Relaxed structures from a DFT study of the aqueous cleavage of the Si-Si bond of Si(SiH3)2(OH)-SiH3 (a cluster model of silicon) by F⁻ with NH4⁺; 3 further explicit waters, its parts already together

They can include metastable forms and fragments. Learned potentials proposed many of the starting structures.

The reactants' complex (1 F, 20 H, 1 N, 4 O and 4 Si atoms, singlet), relaxed in B3LYP-D4 in a continuum of water:
30
pbc="F F F"
O -1.162 -0.276 -0.144
Si -0.477 -0.567 -1.632
Si 1.876 -0.432 -1.596
Si -1.074 -2.692 -2.455
Si -1.288 1.095 -3.081
F -0.462 -1.538 1.9
N -0.842 1.984 1.533
O 1.978 1.95 1.726
O -1.496 0.147 3.613
O 1.967 -0.716 2.295
H -0.879 -0.838 0.658
H 2.39 -0.661 -2.975
H 2.475 -1.459 -0.702
H 2.341 0.906 -1.142
H -0.592 -3.772 -1.55
H -2.551 -2.824 -2.584
H -0.466 -2.902 -3.797
H -0.917 2.449 -2.589
H -2.77 1.031 -3.196
H -0.701 0.908 -4.435
H 0.194 2.119 1.577
H 2.382 2.065 0.853
H -1.323 2.879 1.403
H -1.053 1.329 0.752
H 2.55 -1.226 1.714
H 2.026 0.973 1.901
H -1.1 -0.555 3.026
H -0.926 0.176 4.395
H 1.049 -1.069 2.121
H -1.152 1.516 2.411

The products' complex (1 F, 20 H, 1 N, 4 O and 4 Si atoms, singlet), relaxed in B3LYP-D4 in a continuum of water:
30
pbc="F F F"
O -0.977 -0.657 0.361
Si -2.01 0.409 -0.227
Si -2.119 2.376 1.084
Si -1.666 0.887 -2.521
Si 2.274 1.365 -1.302
F -3.546 -0.211 -0.167
N 0.964 -0.301 2.174
O 2.748 -1.996 0.757
O 0.675 -2.205 -1.013
O -1.708 -2.79 1.837
H 0.022 -1.599 -0.552
H -2.504 2.062 2.489
H -3.107 3.351 0.544
H -0.79 3.046 1.115
H -2.884 1.479 -3.142
H -0.562 1.873 -2.682
H -1.3 -0.334 -3.29
H 1.879 0.307 -2.261
H 2.432 2.653 -2.023
H 3.563 0.996 -0.665
H 1.264 0.674 2.27
H 0.142 -0.371 1.496
H 0.699 -0.663 3.095
H 1.744 -0.873 1.778
H 2.072 -2.096 0.037
H 3.504 -1.557 0.338
H 0.87 -1.768 -1.856
H 1.233 1.508 -0.26
H -1.468 -2.007 1.274
H -1.442 -3.559 1.313

An intermediate (1 F, 20 H, 1 N, 4 O and 4 Si atoms, singlet), relaxed in B3LYP-D4 in a continuum of water:
30
pbc="F F F"
O -1.776 -0.824 -1.941
Si -1.145 0.501 -0.995
Si 1.095 0.412 -1.657
Si -2.257 2.412 -1.767
Si -1.714 -0.026 1.215
F -0.186 2.176 0.212
N 1.678 1.767 1.974
O 2.398 -0.977 2.139
O -0.383 -3.092 -1.379
O 0.731 -2.894 1.117
H -2.731 -0.976 -1.884
H 2.015 0.153 -0.521
H 1.501 1.702 -2.279
H 1.348 -0.653 -2.672
H -3.295 2.093 -2.794
H -1.314 3.373 -2.403
H -2.955 3.129 -0.665
H -0.536 -0.162 2.109
H -2.478 -1.306 1.311
H -2.587 1.034 1.792
H 1.359 2.068 2.901
H 1.919 0.75 2.009
H 0.909 1.946 1.251
H 2.516 2.303 1.729
H 3.26 -1.1 1.714
H 1.806 -1.643 1.71
H 0.288 -3.162 -2.075
H -0.922 -2.297 -1.624
H 0.354 -2.931 0.202
H 1.102 -3.776 1.27

An intermediate (1 F, 20 H, 1 N, 4 O and 4 Si atoms, singlet), relaxed in B3LYP-D4 in a continuum of water:
30
pbc="F F F"
O 0.887 0.799 0.3
Si 1.743 -0.415 -0.386
Si 3.009 0.311 -2.24
Si 2.891 -1.551 1.322
Si -0.487 2.781 -1.764
F 0.669 -1.51 -1.015
N -2.095 -1.708 -0.039
O -1.24 -1.951 2.64
O -1.023 0.748 2.301
O -2.972 0.99 0.249
H 0.466 1.502 -0.364
H 2.142 0.517 -3.429
H 3.701 1.585 -1.911
H 4.036 -0.712 -2.575
H 3.893 -0.644 1.939
H 1.927 -1.992 2.367
H 3.59 -2.743 0.777
H -0.328 4.292 -1.779
H -0.4 2.529 -3.261
H -2.016 2.752 -1.658
H -1.805 -1.949 0.939
H -2.497 -0.745 -0.035
H -2.787 -2.379 -0.386
H -1.261 -1.725 -0.64
H -1.114 -0.966 2.63
H -0.345 -2.317 2.713
H -1.796 0.901 1.717
H -0.267 0.772 1.671
H -3.91 1.22 0.334
H -2.611 1.61 -0.416
